Relaxed crystal structures

BaSi4O9 (P-6c2), relaxed in HSE06:
{"group": "P-6c2", "cell": {"a": 6.509, "c": 9.376}, "sites": [["Ba", "2a", 0, 0, 0], ["Si", "2c", "1/3", "2/3", 0], ["Si", "6k", 0.4547, 0.0328, 0.25], ["O", "6k", 0.403, 0.2567, 0.25], ["O", "12l", 0.1103, 0.4397, 0.1071]]}
